Relaxed structures: amorphous Ge72La5Te23 oxide

A learned potential made each cell by melting and quenching, and DFT then relaxed it at 0 K.

A cell of the glass, with its volume free (Ge24La2O67Te8), relaxed in r2SCAN+rVV10:
101
Lattice="11.4535 0 0 0 11.4535 0 0 0 11.4535" pbc="T T T"
O 2.07 9.168 0.298
Ge 2.924 1.4 0.794
O 7.115 5.267 0.882
O 9.672 0.452 1.199
O 4.202 6.996 1.244
O 1.652 0.27 1.278
Ge 10.396 2.024 1.447
O 6.999 11.344 1.396
O 4.491 0.999 1.452
O 2.5 2.957 1.661
O 5.044 9.556 1.703
Ge 1.519 10.035 1.714
La 4.945 4.557 1.758
Te 9.342 5.498 1.778
O 9.18 3.239 1.886
O 11.305 9.574 1.981
Ge 5.444 11.2 2.217
O 9.43 7.414 2.284
O 11.172 5.156 2.433
Ge 3.979 8.323 2.363
Ge 8.43 11.449 2.358
O 0.017 1.939 2.823
O 6.518 2.883 2.855
O 2.59 9.322 2.91
Ge 10.12 8.825 3.046
Ge 1.623 2.564 3.148
O 8.843 10.006 3.262
O 8.437 5.089 3.38
O 8.5 1.263 3.592
Ge 8.188 3.228 3.629
O 1.743 6.601 3.631
O 2.612 1.274 3.758
O 4.45 4.224 3.947
Ge 0.588 5.323 3.94
O 5.768 11.358 3.881
O 4.278 7.627 3.994
O 1.435 3.838 4.303
Ge 5.586 3.034 4.482
O 10.755 8.422 4.628
O 0.897 10.677 4.619
O 9.647 3.023 4.808
Ge 2.828 7.169 4.913
Ge 2.22 0.277 5.128
O 7.147 3.544 5.156
Te 9.828 1.175 5.301
O 11.091 5.733 5.346
O 4.897 1.78 5.462
Ge 5.226 0.017 5.642
Ge 0.515 9.25 5.574
O 3.574 10.776 5.576
Te 6.885 6.363 5.72
O 1.934 8.312 5.921
O 6.296 10.025 5.924
O 3.06 5.839 6.013
O 7.925 7.826 5.97
O 8.214 0.551 6.136
O 1.35 1.337 6.256
O 5.44 6.992 6.822
Te 10.681 4.794 6.958
O 11.272 9.934 7.061
O 10.068 1.754 7.153
O 5.17 4.299 7.162
O 7.715 5.377 7.201
Te 7.652 9.77 7.19
Ge 4.219 5.787 7.316
O 5.335 0.218 7.478
O 10.139 6.539 7.574
O 7.12 2.399 7.768
O 0.857 4.746 7.755
Ge 1.92 1.735 7.858
Ge 6.742 4.061 7.902
Ge 8.476 1.303 7.95
O 3.076 2.989 8.121
O 2.834 0.323 8.443
O 6.404 8.948 8.456
O 7.857 11.199 8.558
Ge 11.189 9.677 8.789
O 0.608 2.232 8.936
O 3.524 6.043 8.873
Te 4.558 1.045 8.959
O 9.773 8.707 9.248
Ge 9.899 6.927 9.26
O 1.042 8.633 9.353
O 9.18 1.852 9.555
O 6.779 4.254 9.65
O 11.167 11.139 9.74
Ge 10.821 1.412 9.87
La 2.06 4.229 9.866
O 11.259 6.243 10.128
O 4.066 8.47 10.144
O 4.935 10.984 10.116
O 8.537 6.472 10.208
Te 5.779 9.25 10.244
O 5.86 6.886 10.351
O 3.008 1.969 10.647
Ge 7.065 5.655 10.64
Ge 4.034 6.684 10.668
O 2.178 6.583 10.974
O 4.062 4.919 11.11
Te 0.798 7.82 11.085
O 11.241 2.293 11.38

A cell of the glass, with its volume free (Ge24La2O65Te7), relaxed in r2SCAN+rVV10:
98
Lattice="11.5383 0 0 0 11.5383 0 0 0 11.5383" pbc="T T T"
O 3.739 2.69 0.126
Ge 4.433 4.253 0.152
O 6.152 4.244 0.46
Ge 10.781 10.778 0.721
O 9.021 11.005 0.808
O 8.64 3.241 1.134
Ge 9.98 4.423 1.127
O 4.061 5.534 1.338
O 8.786 5.802 1.279
O 11.25 5.889 1.305
Te 9.592 7.495 1.537
O 4.107 8.453 1.531
O 3.987 11.511 1.84
O 1.688 7.396 2.111
O 8.06 8.584 2.203
O 0.087 10.435 2.215
O 1.857 4.246 2.372
O 10.771 3.595 2.519
Ge 1.006 5.764 2.465
Ge 5.053 5.742 2.769
O 6.549 6.619 2.775
Te 0.75 2.527 2.877
O 6.155 1.377 3.033
Te 2.994 8.313 3.084
Te 8.066 0.439 3.293
O 10.108 7.13 3.367
Te 4.614 0.428 3.507
O 10.984 1.229 3.619
O 5.418 4.279 3.615
Te 6.793 8.425 3.585
O 6.866 10.527 3.636
O 3.583 2.074 3.687
O 3.952 6.845 3.745
Ge 11.101 11.026 3.801
O 9.414 10.604 3.949
O 0.8 5.914 4.2
O 0.806 3.065 4.725
Ge 4.385 3.341 4.664
O 0.894 10.519 4.828
O 8.115 1.263 4.984
Ge 9.684 7.499 5.027
O 7.971 7.995 5.012
O 3.228 4.514 5.248
Ge 1.493 4.615 5.161
O 2.135 8.038 5.551
O 10.728 8.754 5.62
O 5.331 2.641 5.923
O 9.754 6.006 5.936
Ge 0.852 9.245 6.108
Ge 7.708 0.598 6.554
O 6.002 0.211 6.674
O 3.081 1.459 6.671
O 1.155 5.324 6.728
O 8.677 10.701 6.843
Ge 1.898 6.895 6.943
O 7.667 4.337 7.062
Ge 4.851 1.464 7.253
O 1.696 10.358 7.325
Ge 9.051 5.35 7.399
O 0.755 8.04 7.645
O 8.301 1.817 7.669
Ge 2.45 0.344 7.892
O 3.217 6.675 8.069
Ge 7.262 3.111 8.264
O 10.357 4.554 8.302
O 8.304 6.543 8.411
O 5.636 2.477 8.534
Ge 8.913 10.339 8.535
O 4.102 0.297 8.603
O 10.019 8.943 8.737
O 7.563 8.955 8.967
O 10.512 11.296 9.029
O 1.455 0.593 9.299
O 7.798 11.387 9.404
Ge 9.042 7.663 9.507
O 1.275 5.157 9.645
La 0.886 9.507 9.603
Ge 2.788 6.026 9.657
O 7.783 3.756 9.81
Ge 11.066 5.185 9.791
Te 10.945 1.417 9.864
O 4.112 5.048 10.142
O 10.487 6.789 10.185
O 5.303 8.097 10.598
Ge 6.815 8.981 10.586
O 9.238 1.545 10.692
O 2.518 7.466 10.672
O 3.077 10.067 10.844
Ge 7.973 0.254 11.103
La 4.364 0.614 11.097
O 10.683 4.022 11.055
O 8.206 7.938 11.112
Ge 3.771 8.561 11.319
O 11.08 9.37 11.337
Ge 7.425 3.194 11.443
O 6.553 10.492 11.443
O 0.074 0.651 11.516
O 6.756 1.521 11.482

A cell of the glass, with its volume free (Ge24La2O67Te8), relaxed in r2SCAN+rVV10:
101
Lattice="11.2687 0 0 0 11.2687 0 0 0 11.2687" pbc="T T T"
O 6.873 9.771 0.206
Ge 3.23 6.787 0.597
Ge 8.574 1.888 0.744
O 4.605 3.326 0.68
O 3.485 8.496 0.658
O 7.846 5.764 0.781
O 2.466 11.259 0.873
Ge 6.087 11.161 0.974
O 1.654 6.247 1.07
O 0.383 8.653 1.141
O 0.83 2.305 1.246
O 10.482 5.406 1.236
O 4.613 6.101 1.413
O 7.133 1.079 1.737
Ge 3.32 9.889 1.675
O 9.598 0.758 1.809
O 8.727 3.136 2.045
Ge 4.882 4.456 1.975
O 4.927 10.468 2.078
Te 0.974 0.7 2.208
Ge 8.055 4.707 2.19
O 9.374 8.412 2.578
O 6.406 4.534 2.821
Ge 10.802 5.623 2.936
Te 11.198 8.884 2.997
O 3.587 4.033 3.102
O 2.436 9.686 3.138
Ge 8.622 0.537 3.273
O 7.6 10.338 3.327
O 0.877 4.575 3.445
O 9.137 5.375 3.476
O 2.012 1.298 3.582
O 2.914 6.767 3.619
O 0.224 7.118 3.577
Te 5.063 7.704 3.936
Ge 8.276 8.848 3.931
O 7.045 7.657 4.164
O 10.098 0.119 4.257
Te 2.564 5.096 4.304
O 7.813 1.651 4.401
O 5.046 0.76 4.901
O 5.06 6.045 4.951
O 4.613 8.913 5.219
O 9.535 8.887 5.214
La 3.098 10.89 5.244
Te 10.743 2.893 5.425
O 0.817 10.012 5.428
Ge 6.646 0.871 5.452
O 7.398 10.607 5.992
Te 10.41 10.419 6.086
O 0.125 4.479 6.185
O 0.781 1.691 6.256
O 4.874 3.728 6.316
Ge 5.485 5.351 6.505
O 9.408 2.573 6.642
O 7.076 8.059 6.936
O 7.149 5.362 7.033
O 3.53 1.414 7.145
O 6.582 1.682 7.095
O 9.663 6.603 7.284
Ge 4.969 2.351 7.417
Ge 6.783 9.722 7.371
O 2.702 8.924 7.549
O 1.056 6.676 7.618
O 5.13 10.267 7.635
O 4.407 6.089 7.665
Ge 7.969 6.778 7.727
O 10.863 9.192 7.656
Te 1.665 2.106 8
Ge 1.077 8.401 8.059
Te 10.92 5.495 8.185
O 1.592 0.226 8.332
O 7.858 10.239 8.647
Ge 4.006 9.377 8.664
La 8.689 2.338 8.793
O 11.161 2.237 8.94
O 5.051 2.904 9.09
O 8.727 4.647 9.261
Ge 4.768 6.426 9.335
O 5.082 8.167 9.345
O 7.792 7.125 9.441
O 1.198 8.668 9.819
O 10.891 6.527 9.946
O 3.479 10.402 9.964
O 5.926 5.334 10.064
Ge 2.006 0.058 10.16
O 2.056 1.845 10.235
O 3.251 6.267 10.184
Ge 7.684 5.569 10.328
Ge 8.164 10.178 10.37
O 0.957 4.207 10.469
O 8.486 0.618 10.572
Ge 5.573 2.534 10.733
O 9.482 9.071 10.651
O 0.321 11.021 10.744
Ge 0.36 2.562 10.756
Ge 11.177 9.304 10.832
O 5.339 0.806 10.924
O 7.289 2.925 10.911
O 9.87 2.669 10.986
Ge 0.404 5.649 11.258

A cell of the glass, with its volume free (Ge25O66Te8), relaxed in r2SCAN+rVV10:
99
Lattice="11.6311 0 0 0 11.6311 0 0 0 11.6311" pbc="T T T"
O 2.246 4.114 0.071
Ge 9.429 7.8 0.103
O 6.775 2.048 0.422
Ge 0.549 3.956 0.44
O 9.471 1.137 0.526
O 8.688 4.031 0.585
O 4.051 2.32 1.105
O 6.612 6.071 1.093
O 5.428 11.349 1.211
Te 8.279 11.306 1.22
O 0.618 0.639 1.367
O 1.659 6.997 1.398
O 3.265 9.585 1.356
Ge 5.495 1.43 1.463
O 0.563 9.403 1.669
Te 5.17 9.354 1.689
O 9.866 10.45 1.728
O 9.368 7.544 1.824
O 0.462 3.538 2.13
Ge 2.027 8.566 2.064
Ge 11.499 10.909 2.148
O 7.37 9.602 2.316
O 4.738 7.53 2.496
O 8.293 0.85 2.738
Ge 6.031 6.366 2.729
Ge 8.403 8.358 3.074
O 5.684 1.716 3.216
O 5.579 4.871 3.49
Ge 1.249 4.104 3.567
O 3.005 4.26 3.571
O 4.914 9.965 3.561
O 7.288 7.139 3.693
O 2.363 8.659 3.78
O 0.199 11.114 3.837
Ge 7.183 1.224 4.029
O 0.585 5.681 3.973
O 9.254 9.401 4.198
O 9.764 4.22 4.325
Te 3.362 10.461 4.579
O 9.885 7.055 4.67
O 0.644 2.988 4.772
Te 4.46 3.872 4.756
Ge 10.699 5.577 4.896
O 9.982 1.325 4.994
O 7.623 2.604 5.027
O 7.207 11.415 4.964
Ge 11.139 0.078 5.324
Ge 9.33 2.899 5.404
O 0.283 8.522 5.594
Ge 10.091 8.665 5.568
Te 1.923 7.658 5.714
O 4.224 5.462 5.847
O 4.552 11.302 5.843
O 3.15 2.752 6.024
O 3.051 9.216 6.034
O 1.026 0.591 6.132
O 6.297 9.017 6.13
Ge 1.5 2.308 6.155
Ge 6.198 10.766 6.22
O 10.446 10.405 6.285
O 11.406 5.453 6.545
O 9.025 8.129 6.888
O 9.609 3.447 7.03
O 6.633 6.499 7.195
Ge 7.316 8.104 7.224
Ge 5.124 5.656 7.387
O 0.617 2.797 7.608
O 1.705 7.695 7.638
O 5.637 4.03 7.749
O 6.856 11.218 7.747
Te 11.178 4.285 8.052
O 10.22 0.707 8.167
Te 7.94 1.207 8.471
O 4.018 6.343 8.55
Te 11.286 10.9 8.541
O 1.333 5.022 8.669
Ge 2.268 6.476 8.774
O 7.219 8.675 8.896
O 9.985 9.59 8.953
O 6.204 1.741 9.179
Ge 5.746 3.409 9.394
Ge 8.353 9.793 9.596
O 8.629 2.526 9.814
O 4.098 3.315 9.928
O 8.086 11.514 9.89
O 6.597 4.648 10.287
O 2.025 7.202 10.344
O 11.488 11.36 10.438
O 2.203 1.346 10.766
O 8.669 6.489 10.841
O 11.43 2.677 11.126
O 11.069 8.038 11.154
Ge 0.539 1.07 11.301
Ge 3.194 2.712 11.261
O 8.502 9.244 11.274
Ge 8.464 2.424 11.547
Ge 0.755 6.94 11.509
Ge 7.624 5.279 11.558
O 11.456 5.446 11.565

A cell of the glass, with its volume free (Ge24La2O67Te8), relaxed in r2SCAN+rVV10:
101
Lattice="11.2459 0 0 0 11.2459 0 0 0 11.2459" pbc="T T T"
Te 2.656 11.016 0.013
O 1.219 2.027 0.17
La 0.955 8.08 0.394
Ge 7.034 8.628 0.622
O 5.337 8.312 0.882
Te 6.775 1.26 1.083
O 4.776 5.566 1.096
O 7.929 7.23 1.097
O 1.686 4.438 1.26
O 10.017 8.801 1.381
O 7.559 10.041 1.525
Ge 9.333 10.517 1.521
Ge 4.824 3.835 1.623
O 10.895 6.405 1.638
O 3.691 2.468 1.663
O 8.493 1.114 1.775
Ge 1.926 2.683 1.797
O 6.523 3.091 1.752
Ge 4.747 7.053 1.962
Te 8.95 3.867 2.105
Ge 9.362 7.233 2.182
O 3.097 7.651 2.312
O 1.515 9.681 2.282
O 1.641 1.04 2.461
O 10.798 3.82 2.588
O 4.087 10.455 2.749
O 8.641 5.544 2.813
Te 0.942 5.218 2.888
O 10.263 10.973 2.957
Ge 2.928 9.185 3.316
Ge 0.719 11.106 3.333
O 6.275 1.114 3.382
O 4.735 4.373 3.361
O 5.786 7.025 3.374
O 1.775 3.474 3.555
O 8.671 2.957 3.778
O 9.354 7.794 3.87
Ge 5.279 10.996 3.914
O 6.428 9.721 4.174
Ge 7.409 1.979 4.493
Ge 5.614 8.237 4.621
O 1.681 9.958 4.591
O 11.089 5.665 4.799
O 3.876 8.597 4.785
O 0.356 0.922 4.876
Ge 5.034 3.996 5.007
Te 0.274 2.792 5.211
Ge 9.703 6.643 5.179
O 4.497 0.288 5.345
O 6.432 3.041 5.438
O 8.06 0.725 5.525
O 8.351 5.533 5.572
O 3.639 3.295 5.749
O 5.334 5.436 5.977
O 6.59 7.798 5.97
Ge 6.904 6.106 6.314
O 9.971 2.552 6.419
Ge 1.549 9.839 6.379
O 9.751 7.726 6.616
O 1.357 2.598 6.777
Te 9.393 0.834 6.928
O 11.147 9.875 6.896
Ge 4.357 10.941 6.994
O 1.724 8.176 7.106
Ge 2.767 3.574 7.215
O 2.596 10.959 7.169
O 2.343 5.239 7.576
O 4.943 9.454 7.623
O 5.157 1.09 7.713
Ge 11.176 8.107 7.687
O 7.111 6.361 8.036
O 8.213 1.6 8.166
O 11.081 6.371 8.262
O 8.977 4.319 8.617
Te 7.852 8.799 8.553
O 3.579 3.109 8.701
O 9.121 10.171 8.68
La 3.666 7.845 8.814
O 6.343 3.434 8.882
Ge 1.168 5.452 8.919
O 11.091 0.944 9.057
Ge 8.318 5.806 9.202
O 0.761 3.787 9.26
Te 4.809 1.859 9.408
Ge 8.217 2.856 9.43
O 4.825 6.076 9.37
O 0.03 8.909 9.358
O 8.916 7.462 9.508
O 3.141 0.581 9.62
Ge 10.672 10.583 9.798
Ge 5.713 4.775 9.996
O 1.892 6.572 10.045
Ge 0.08 2.418 10.133
O 6.871 9.117 10.148
O 7.27 1.833 10.6
O 9.67 2.788 10.58
O 7.346 5.246 10.588
O 2.994 9.237 10.66
O 4.876 3.6 10.998
O 0.817 10.583 11.061
O 9.528 10.953 11.076

A cell of the glass, with its volume free (Ge24La2O65Te7), relaxed in r2SCAN+rVV10:
98
Lattice="11.1818 0 0 0 11.1818 0 0 0 11.1818" pbc="T T T"
O 2.588 6.76 0.14
Ge 4.096 9.94 0.058
Ge 0.877 6.372 0.195
Te 7.516 9.457 0.227
O 6.348 1.757 0.251
O 1.423 1.917 0.333
Ge 6.018 6.383 0.265
O 0.754 4.672 0.542
O 6.941 4.971 0.633
O 10.497 0.546 0.668
O 3.468 3.8 0.735
O 5.673 9.841 0.8
Te 10.925 9.209 1.117
Ge 8.619 5.032 1.199
O 3.147 9.24 1.374
O 9.47 3.544 1.503
O 0.207 7.358 1.476
Ge 3.383 7.519 1.523
O 5.039 6.933 1.593
Ge 0.563 1.403 1.784
Ge 6.326 1.787 1.987
O 7.825 8.948 2.034
Ge 3.48 3.212 2.373
O 7.216 0.358 2.471
O 1.392 11.168 2.499
O 4.67 1.919 2.628
O 7.272 3.091 2.638
O 8.624 6.081 2.639
O 1.874 2.67 2.802
O 10.585 1.787 3.102
Ge 9.017 2.745 3.115
O 2.7 7.066 3.059
Ge 7.196 10.006 3.331
O 4.074 4.538 3.378
O 5.721 9.532 4.055
O 9.768 4.016 4.193
Ge 3.399 5.94 4.191
O 3.13 9.749 4.227
Ge 1.609 10.636 4.152
Ge 9.013 5.6 4.272
O 8.55 9.865 4.425
O 8.256 1.839 4.526
O 0.283 9.516 4.489
La 0.907 3.091 4.909
O 1.89 5.484 5.03
O 10.217 6.618 5.038
O 4.774 6.669 5.023
O 7.465 5.363 5.111
O 1.673 0.778 5.311
Ge 10.004 9.957 5.345
O 4.846 0.534 5.435
Te 5.164 2.43 5.355
O 3.387 2.951 5.477
Te 4.42 9.884 5.615
O 10.262 0.412 5.924
Ge 6.293 6.372 5.912
Ge 0.495 6.206 6.016
Ge 8.862 1.466 6.09
O 7.121 7.919 6.245
O 0.162 4.637 6.744
O 7.542 0.522 6.797
O 9.767 9.047 6.822
O 0.913 7.571 6.89
O 2.937 10.313 6.912
O 9.36 2.804 7.048
O 0.953 2.333 7.132
Ge 1.896 0.687 7.172
O 5.48 2.756 7.16
O 5.776 5.81 7.482
Ge 8.34 8.303 7.463
O 3.247 1.512 8.045
Ge 10.81 3.279 7.978
O 3.383 7.068 7.964
Te 3.668 3.362 8.121
O 0.853 10.974 8.271
O 8.797 6.882 8.366
Ge 7.44 0.06 8.474
Te 5.061 7.333 8.616
O 7.612 9.472 8.567
La 1.747 8.704 8.662
O 5.827 0.268 9.082
O 10.005 4.417 9.065
O 2.096 3.785 9.363
O 8.617 0.848 9.485
O 10.917 2.175 9.474
Ge 9.852 6.059 9.49
O 4.716 2.983 9.659
O 0.289 6.793 9.733
Te 10.537 0.403 9.836
O 3.93 8.941 9.82
O 5.012 6.05 10.033
Ge 5.122 1.385 10.242
O 7.033 7.71 10.822
O 3.785 0.471 10.939
O 0.908 9.445 10.88
Ge 1.926 3.526 11.063
O 9.5 8.881 11.09
O 9.404 6.038 11.177
